Relaxed structures: BaCa2PAs

In BaCa2PAs, every Ca atom was replaced by Mg, Sr or Cd. Each began in the structure of BaCa2PAs, and the atoms and the lattice relaxed within its symmetry.

BaMg2PAs (P4mm), unstable to distortion according to a learned potential, relaxed in PBE (GPAW):
{"group": "P4mm", "cell": {"a": 4.504, "c": 7.245}, "sites": [["As", "1a", 0, 0, 0.7963], ["Ba", "1b", 0.5, 0.5, 0.9745], ["Mg", "2c", 0, 0.5, 0.5622], ["P", "1b", 0.5, 0.5, 0.4049]]}

BaCd2PAs (P4mm), held on the lattice of BaCa2PAs, relaxed in PBE (GPAW):
{"group": "P4mm", "cell": {"a": 5.042, "c": 7.223}, "sites": [["As", "1a", 0, 0, 0.797], ["Ba", "1b", 0.5, 0.5, 0.9501], ["Cd", "2c", 0, 0.5, 0.5647], ["P", "1b", 0.5, 0.5, 0.4236]]}
